Relaxed crystal structures

CsSc6Sb2Te7 (P-31m), relaxed in r2SCAN+rVV10:
{"group": "P-31m", "cell": {"a": 7.106, "c": 12.826}, "sites": [["Cs", "1b", 0, 0, 0.5], ["Te", "1a", 0, 0, 0], ["Sb", "2c", "1/3", "2/3", 0], ["Sc", "6k", 0.3381, 0, 0.1421], ["Te", "6k", 0.667, 0, 0.2673]]}

Cs2Sc6GeTe8 (P-31m), relaxed in r2SCAN+rVV10:
{"group": "P-31m", "cell": {"a": 7.205, "c": 12.41}, "sites": [["Cs", "2d", "1/3", "2/3", 0.5], ["Ge", "1a", 0, 0, 0], ["Te", "2c", "1/3", "2/3", 0], ["Sc", "6k", 0.31, 0, 0.1367], ["Te", "6k", 0.6593, 0, 0.2658]]}

CsSc5Hf2Te12 (P-3), relaxed in r2SCAN+rVV10:
{"group": "P-3", "cell": {"a": 7.092, "c": 16.126}, "sites": [["Cs", "1b", 0, 0, 0.5], ["Sc", "1a", 0, 0, 0], ["Sc", "2c", 0, 0, 0.2173], ["Sc", "2d", "1/3", "2/3", 0.21], ["Hf", "2d", "1/3", "2/3", 0.7861], ["Te", "6g", 0.3365, 0.0054, 0.1044], ["Te", "6g", 0.6588, 0.0015, 0.3151]]}

CsSc5Hf2Te12 (C2/m), relaxed in r2SCAN+rVV10:
{"group": "C2/m", "cell": {"a": 7.073, "b": 12.324, "c": 16.214, "beta": 98.13}, "sites": [["Cs", "2d", 0, 0.5, 0.5], ["Sc", "2a", 0, 0, 0], ["Sc", "8j", 0.7345, 0.3357, 0.2127], ["Hf", "4i", 0.7371, 0, 0.2155], ["Te", "4i", 0.3706, 0, 0.1044], ["Te", "8j", 0.3635, 0.3354, 0.1046], ["Te", "4i", 0.0964, 0, 0.3177], ["Te", "8j", 0.105, 0.3329, 0.3148]]}

CsSc5Zr2Te12 (C2/m), relaxed in r2SCAN+rVV10:
{"group": "C2/m", "cell": {"a": 7.085, "b": 12.338, "c": 16.217, "beta": 97.88}, "sites": [["Cs", "2d", 0, 0.5, 0.5], ["Sc", "2a", 0, 0, 0], ["Sc", "8j", 0.7334, 0.3356, 0.2125], ["Zr", "4i", 0.7357, 0, 0.2162], ["Te", "4i", 0.3688, 0, 0.1039], ["Te", "8j", 0.3649, 0.3345, 0.1042], ["Te", "4i", 0.0969, 0, 0.3182], ["Te", "8j", 0.1017, 0.3313, 0.3155]]}

CsSc10Hf4Te24 (C2/m), relaxed in r2SCAN+rVV10:
{"group": "C2/m", "cell": {"a": 14.079, "b": 8.096, "c": 22.986, "beta": 89.78}, "sites": [["Cs", "2c", 0, 0, 0.5], ["Sc", "2a", 0, 0, 0], ["Sc", "2b", 0, 0.5, 0], ["Sc", "4e", 0.25, 0.25, 0], ["Te", "4i", 0.1633, 0, 0.076], ["Te", "4i", 0.6661, 0, 0.0735], ["Te", "8j", 0.4174, 0.2539, 0.0759], ["Sc", "4i", 0.3313, 0, 0.1459], ["Te", "4i", 0.9976, 0, 0.2249], ["Te", "4i", 0.4984, 0, 0.2221], ["Te", "8j", 0.2517, 0.2508, 0.2224], ["Sc", "4i", 0.1655, 0, 0.2988], ["Sc", "4i", 0.6653, 0, 0.2973], ["Hf", "8j", 0.4171, 0.2518, 0.2996], ["Te", "4i", 0.3336, 0, 0.3731], ["Te", "4i", 0.8296, 0, 0.3718], ["Te", "8j", 0.082, 0.2553, 0.3714]]}

CsSc10Hf4Te24 (C2/m), relaxed in PBEsol:
{"group": "C2/m", "cell": {"a": 13.869, "b": 7.975, "c": 23.026, "beta": 89.79}, "sites": [["Cs", "2c", 0, 0, 0.5], ["Sc", "2a", 0, 0, 0], ["Sc", "2b", 0, 0.5, 0], ["Sc", "4e", 0.25, 0.25, 0], ["Te", "4i", 0.1624, 0, 0.076], ["Te", "4i", 0.6661, 0, 0.0737], ["Te", "8j", 0.4179, 0.2552, 0.076], ["Sc", "4i", 0.3313, 0, 0.1449], ["Te", "4i", 0.9975, 0, 0.221], ["Te", "4i", 0.5004, 0, 0.219], ["Te", "8j", 0.2503, 0.2534, 0.2193], ["Sc", "4i", 0.1652, 0, 0.2954], ["Sc", "4i", 0.665, 0, 0.2956], ["Hf", "8j", 0.4168, 0.2518, 0.2962], ["Te", "4i", 0.3327, 0, 0.3697], ["Te", "4i", 0.8302, 0, 0.3695], ["Te", "8j", 0.0816, 0.2536, 0.369]]}

CsSc16Hf6Te36 (P2/m), relaxed in r2SCAN+rVV10:
{"group": "P2/m", "cell": {"a": 7.074, "b": 12.225, "c": 22.697, "beta": 89.67}, "sites": [["Cs", "1c", 0, 0, 0.5], ["Sc", "1a", 0, 0, 0], ["Sc", "2i", 0, 0.3356, 0], ["Sc", "1e", 0.5, 0.5, 0], ["Sc", "2j", 0.5, 0.1644, 0], ["Te", "2m", 0.3292, 0, 0.0762], ["Te", "4o", 0.3326, 0.3325, 0.0752], ["Te", "2n", 0.8314, 0.5, 0.0764], ["Te", "4o", 0.8324, 0.1673, 0.0751], ["Sc", "2m", 0.6617, 0, 0.1478], ["Sc", "2n", 0.1682, 0.5, 0.1479], ["Te", "2m", 0.9935, 0, 0.2234], ["Te", "4o", 0.9923, 0.3333, 0.2231], ["Te", "2n", 0.5022, 0.5, 0.2227], ["Te", "4o", 0.5008, 0.1681, 0.2231], ["Sc", "2m", 0.3282, 0, 0.2987], ["Sc", "4o", 0.3278, 0.3371, 0.2998], ["Hf", "2n", 0.8348, 0.5, 0.3024], ["Hf", "4o", 0.8282, 0.1677, 0.3012], ["Te", "2m", 0.6594, 0, 0.3732], ["Te", "4o", 0.6624, 0.3334, 0.3736], ["Te", "2n", 0.1564, 0.5, 0.3749], ["Te", "4o", 0.1596, 0.1685, 0.3715]]}

CsSc16Hf6Te36 (R3), relaxed in r2SCAN+rVV10:
{"group": "R3", "cell": {"a": 25.063, "c": 10}, "sites": [["Cs", "3a", 0, 0, 0.0076], ["Sc", "3a", 0, 0, 0.4951], ["Sc", "9b", 0.5957, 0.0563, 0.5001], ["Sc", "9b", 0.8934, 0.0795, 0.5013], ["Sc", "9b", 0.3867, 0.1234, 0.1694], ["Sc", "9b", 0.6831, 0.1528, 0.1758], ["Sc", "9b", 0.0781, 0.1862, 0.4922], ["Hf", "9b", 0.4936, 0.0465, 0.1661], ["Hf", "9b", 0.7846, 0.1648, 0.4983], ["Te", "9b", 0.0996, 0.0103, 0.3328], ["Te", "9b", 0.1988, 0.0183, 0.6667], ["Te", "9b", 0.2973, 0.0284, -0.0038], ["Te", "9b", 0.496, 0.0451, 0.669], ["Te", "9b", 0.5939, 0.0538, -0.0002], ["Te", "9b", 0.6936, 0.0613, 0.3366], ["Te", "9b", 0.8915, 0.0821, 0.0008], ["Te", "9b", 0.0898, 0.1002, 0.671], ["Te", "9b", 0.3869, 0.1276, 0.6647], ["Te", "9b", 0.6855, 0.1526, 0.6674], ["Te", "9b", 0.7845, 0.1623, -0.002], ["Te", "9b", 0.0818, 0.1908, 0.0003]]}
